Relaxed surfaces of Sc6Mg2N (Fm-3m)

Miller indices refer to the conventional cell with roughly a = 9.1 Å. A slab's termination, or an adsorbate's site, needn't be the most stable one. Unless it was free, the lattice is the bulk crystal's, which may come from another functional.

A (111) slab (6 Mg, 3 N and 18 Sc atoms), relaxed in r2SCAN:
27
Lattice="6.4601 0 0 -3.23 5.5946 0 0 0 28.0866" pbc="T T F"
Sc 0 1.769 7.461
Mg 3.23 1.865 7.468
Sc -1.698 4.71 7.461
Sc 1.698 4.71 7.461
N 0 0 8.81
Sc 1.561 0.901 10.033
Sc 4.899 0.901 10.033
Mg 0 3.73 10.044
Sc 3.23 3.792 10.033
Mg 0 0 12.722
Sc -1.563 2.827 12.756
Sc 1.563 2.827 12.756
Sc 0 5.535 12.756
N 0 3.73 14.043
Sc 0 1.925 15.331
Sc -1.563 4.632 15.331
Sc 1.563 4.632 15.331
Mg 3.23 1.865 15.364
Mg 0 3.73 18.043
Sc 1.669 0.964 18.054
Sc 4.791 0.964 18.054
Sc 3.23 3.667 18.054
N 3.23 1.865 19.277
Mg 0 0 20.619
Sc 3.23 0.096 20.626
Sc 1.698 2.749 20.626
Sc 4.762 2.749 20.626

A (100) slab (6 Mg, 3 N and 18 Sc atoms), relaxed in r2SCAN with the first 9 atoms held:
27
Lattice="6.4601 0 0 0 6.4601 0 0 0 26.3906" pbc="T T F"
Sc 3.23 3.23 12.018
Mg 3.23 0 12.089
Mg 0 3.23 12.089
Sc 0 0 12.159
N 0 0 14.373
Sc 1.565 1.565 14.373
Sc 4.895 1.565 14.373
Sc 1.565 4.895 14.373
Sc 4.895 4.895 14.373
Sc 0 0 7.628
Mg 3.23 0 7.676
Mg 0 3.23 7.676
Sc 3.23 3.23 7.692
Sc 1.658 1.658 9.811
Sc 4.802 1.658 9.811
N 3.23 3.23 9.808
Sc 1.658 4.802 9.811
Sc 4.802 4.802 9.811
Sc 0 0 16.607
Mg 3.23 0 16.668
Mg 0 3.23 16.668
Sc 3.23 3.23 16.668
N 3.23 3.23 18.837
Sc 1.688 1.688 18.917
Sc 4.772 1.688 18.917
Sc 1.688 4.772 18.917
Sc 4.772 4.772 18.917

A (110) slab (8 Mg, 4 N and 24 Sc atoms), relaxed in r2SCAN:
36
Lattice="6.4601 0 0 0 9.1359 0 0 0 27.7201" pbc="T T F"
Sc 1.484 0 7.498
Sc 4.976 0 7.498
Sc 0 2.242 8.917
Sc 0 6.894 8.917
Mg 3.23 2.274 8.988
Mg 3.23 6.862 8.988
N 0 0 9.086
Sc 1.555 0 10.565
Sc 4.905 0 10.565
Sc 1.666 4.568 10.705
Sc 4.794 4.568 10.705
Mg 0 2.299 12.226
Sc 3.23 2.357 12.236
Mg 0 6.837 12.226
Sc 3.23 6.779 12.236
N 3.23 4.568 12.286
Sc 1.662 4.568 13.835
Sc 4.798 4.568 13.835
Sc 1.568 0 13.886
Sc 4.892 0 13.886
N 0 0 15.435
Sc 0 2.211 15.484
Mg 3.23 2.269 15.494
Sc 0 6.925 15.484
Mg 3.23 6.867 15.494
Sc 1.564 0 17.015
Sc 4.896 0 17.015
Sc 1.675 4.568 17.155
Sc 4.785 4.568 17.155
N 3.23 4.568 18.634
Mg 0 2.294 18.732
Mg 0 6.842 18.732
Sc 3.23 2.326 18.803
Sc 3.23 6.81 18.803
Sc 1.746 4.568 20.222
Sc 4.714 4.568 20.222

A (311) slab (8 Mg, 4 N and 24 Sc atoms), relaxed in r2SCAN:
36
Lattice="6.4601 0 0 -3.23 10.7128 0 0 0 24.669" pbc="T T F"
Mg 3.23 2.85 7.616
Sc 0 2.978 7.578
Sc -1.544 8.329 7.65
Sc 1.544 8.329 7.65
N 0 9.645 8.322
Sc 1.669 0.413 8.846
Sc 4.791 0.413 8.846
Sc 3.23 5.774 8.915
Mg 0 5.861 8.868
Sc 1.666 3.421 10.244
Sc 4.794 3.421 10.244
Sc 0 8.811 10.312
Mg 3.23 8.751 10.273
N 3.23 4.884 10.936
Sc -1.677 6.282 11.581
Sc 1.677 6.282 11.581
Sc 0 0.919 11.725
Mg 3.23 0.98 11.668
Sc 3.23 3.95 12.944
Mg 0 3.889 13.001
Sc -1.677 9.3 13.088
Sc 1.677 9.3 13.088
N 3.23 10.699 13.733
Sc 1.564 1.448 14.425
Sc 4.896 1.448 14.425
Sc 0 6.771 14.357
Mg 3.23 6.832 14.396
Sc 1.561 4.457 15.823
Sc 4.899 4.457 15.823
Mg 0 9.721 15.801
Sc 3.23 9.808 15.754
N 0 5.937 16.347
Sc -1.544 7.253 17.019
Sc 1.544 7.253 17.019
Sc 3.23 1.892 17.091
Mg 0 2.019 17.053
